Relaxed structures: In0.5625Al0.4375As0.75P0.25/In0.4375Al0.5625As0.75P0.25 on In0.25Ga0.75As(001)

Each layer is strained to the substrate's lattice, and an alloy is one quasirandom cell.

Bulk In0.5625Al0.4375As0.75P0.25, strained in its (001) plane (7 Al, 12 As, 9 In and 4 P atoms), relaxed in r2SCAN+rVV10:
32
Lattice="8.1459 0 0 0 8.1459 0 0 0 11.859" pbc="T T T"
Al 4.129 0.004 0.729
Al 8.122 4.026 0.73
Al 4.091 4.079 0.686
In 8.08 0.067 0.776
As 2.05 4.063 2.03
As 2.157 0 2.145
As 6.085 3.965 2.124
P 5.968 0.103 2.233
Al 6.015 2.025 3.639
In 6.037 6.111 3.647
In 2.114 2.07 3.685
In 2.11 6.065 3.692
As 8.033 2.03 5.031
P 4.184 2.142 5.155
As 8.137 6.113 5.177
P 4.087 6.006 5.284
In 4.092 0.042 6.621
Al 4.099 4.031 6.605
In 8.135 0.048 6.709
In 8.127 4.023 6.705
As 2.174 3.971 8.139
As 5.974 3.976 8.164
As 2.068 0.094 8.259
As 6.085 0.089 8.283
Al 2.085 2.065 9.679
Al 6.066 2.07 9.681
In 2.12 6.078 9.722
In 6.037 6.071 9.707
As 8.143 2.146 11.015
As 4.081 2.034 11.141
As 8.133 6.022 11.221
P 4.099 6.121 11.33

Bulk In0.4375Al0.5625As0.75P0.25, strained in its (001) plane (9 Al, 12 As, 7 In and 4 P atoms), relaxed in r2SCAN+rVV10:
32
Lattice="8.1459 0 0 0 8.1459 0 0 0 11.642" pbc="T T T"
Al 4.102 8.072 0.741
Al 8.112 8.066 0.746
In 0.003 4.159 0.792
In 4.073 4.156 0.78
As 2.051 8.003 2.088
As 6.089 8.117 2.198
P 2.046 4.193 2.288
As 6.103 4.082 2.399
In 2.061 2.015 3.606
Al 6.086 1.981 3.651
Al 2.099 6.11 3.654
Al 6.051 6.15 3.695
As 0.01 6.212 4.962
As 8.049 1.934 5.081
P 4.07 6.118 5.058
As 4.173 2.033 5.174
In 8.109 4.117 6.511
Al 4.108 4.159 6.478
Al 4.099 8.067 6.462
Al 8.118 8.1 6.493
As 2.041 8.118 7.787
As 2.143 4.103 7.925
As 6.103 8.01 7.904
As 5.999 4.209 8.041
In 2.056 1.988 9.419
In 6.09 1.997 9.425
In 2.048 6.166 9.507
Al 6.097 6.159 9.518
P 4.179 6.218 10.922
P 8.041 6.207 10.906
As 4.067 1.945 11.041
As 0.005 1.953 11.019

A superlattice of the two layers (25 Al, 35 As, 23 In and 13 P atoms), relaxed in r2SCAN:
96
Lattice="8.1459 0 0 0 8.1459 0 0 0 35.2515" pbc="T T T"
Al 4.105 4.114 0.614
Al 8.101 4.077 0.684
Al 4.136 8.098 0.698
In 8.072 8.142 0.811
As 2.054 4.085 1.965
As 6.074 4.001 2.099
As 2.173 8.119 2.13
P 5.949 0.065 2.238
Al 6.007 2.028 3.6
In 2.116 2.08 3.629
In 2.116 6.049 3.687
In 6.028 6.102 3.678
As 8.034 2.033 4.996
P 4.176 2.145 5.129
As 0 6.113 5.181
P 4.075 6.004 5.301
In 4.086 0.052 6.623
Al 4.095 4.023 6.601
In 8.137 0.06 6.703
In 8.129 4.014 6.698
As 2.175 3.966 8.138
As 5.972 3.972 8.157
As 2.065 0.094 8.273
As 6.085 0.088 8.291
Al 2.088 2.073 9.688
Al 6.063 2.078 9.686
In 2.124 6.067 9.738
In 6.034 6.059 9.719
As 8.143 2.173 11.014
As 4.081 2.048 11.157
As 8.132 5.998 11.239
P 4.101 6.107 11.362
Al 4.133 0.013 12.597
In 8.08 0.077 12.594
Al 8.127 4.015 12.641
Al 4.089 4.069 12.608
As 2.137 0.022 13.975
As 2.046 4.047 13.978
P 5.994 0.125 14.071
As 6.092 3.944 14.056
In 6.061 6.151 15.49
In 2.089 2.016 15.613
Al 6.039 1.979 15.567
In 2.083 6.124 15.56
As 8.034 1.941 17.042
P 4.181 1.959 17.059
P 4.099 6.186 17.088
As 8.12 6.206 17.078
Al 4.107 8.145 18.422
In 4.091 4.074 18.511
Al 8.112 8.145 18.544
In 8.14 4.077 18.573
As 2.081 8.07 19.833
As 6.061 8.141 19.95
P 2.066 4.154 20.035
As 6.09 4.071 20.172
In 2.077 2.024 21.42
Al 6.076 1.981 21.435
Al 2.113 6.117 21.361
Al 6.043 6.159 21.441
As 0.02 6.218 22.694
P 4.064 6.121 22.813
As 8.044 1.938 22.861
As 4.184 2.038 22.98
Al 4.099 8.06 24.239
In 8.109 4.133 24.277
Al 4.108 4.172 24.26
Al 8.12 8.094 24.255
As 2.038 8.115 25.561
As 2.14 4.107 25.708
As 6.108 8.002 25.679
As 6.002 4.216 25.827
In 2.056 1.983 27.202
In 6.091 1.992 27.208
In 2.046 6.172 27.293
Al 6.097 6.164 27.308
P 4.178 6.236 28.713
P 8.041 6.208 28.696
As 4.066 1.928 28.837
As 0.007 1.952 28.814
In 0.005 4.163 30.232
In 4.066 4.16 30.188
Al 4.103 8.064 30.213
Al 8.114 8.06 30.184
As 2.033 7.982 31.558
P 2.058 4.215 31.722
As 6.112 8.108 31.664
As 6.085 4.088 31.814
In 2.05 2.026 33.019
Al 6.094 1.999 33.083
Al 2.091 6.095 33.151
Al 6.06 6.127 33.155
As 8.056 2.094 34.516
As 8.132 6.05 34.487
P 4.093 6.134 34.537
As 4.161 2.003 34.57
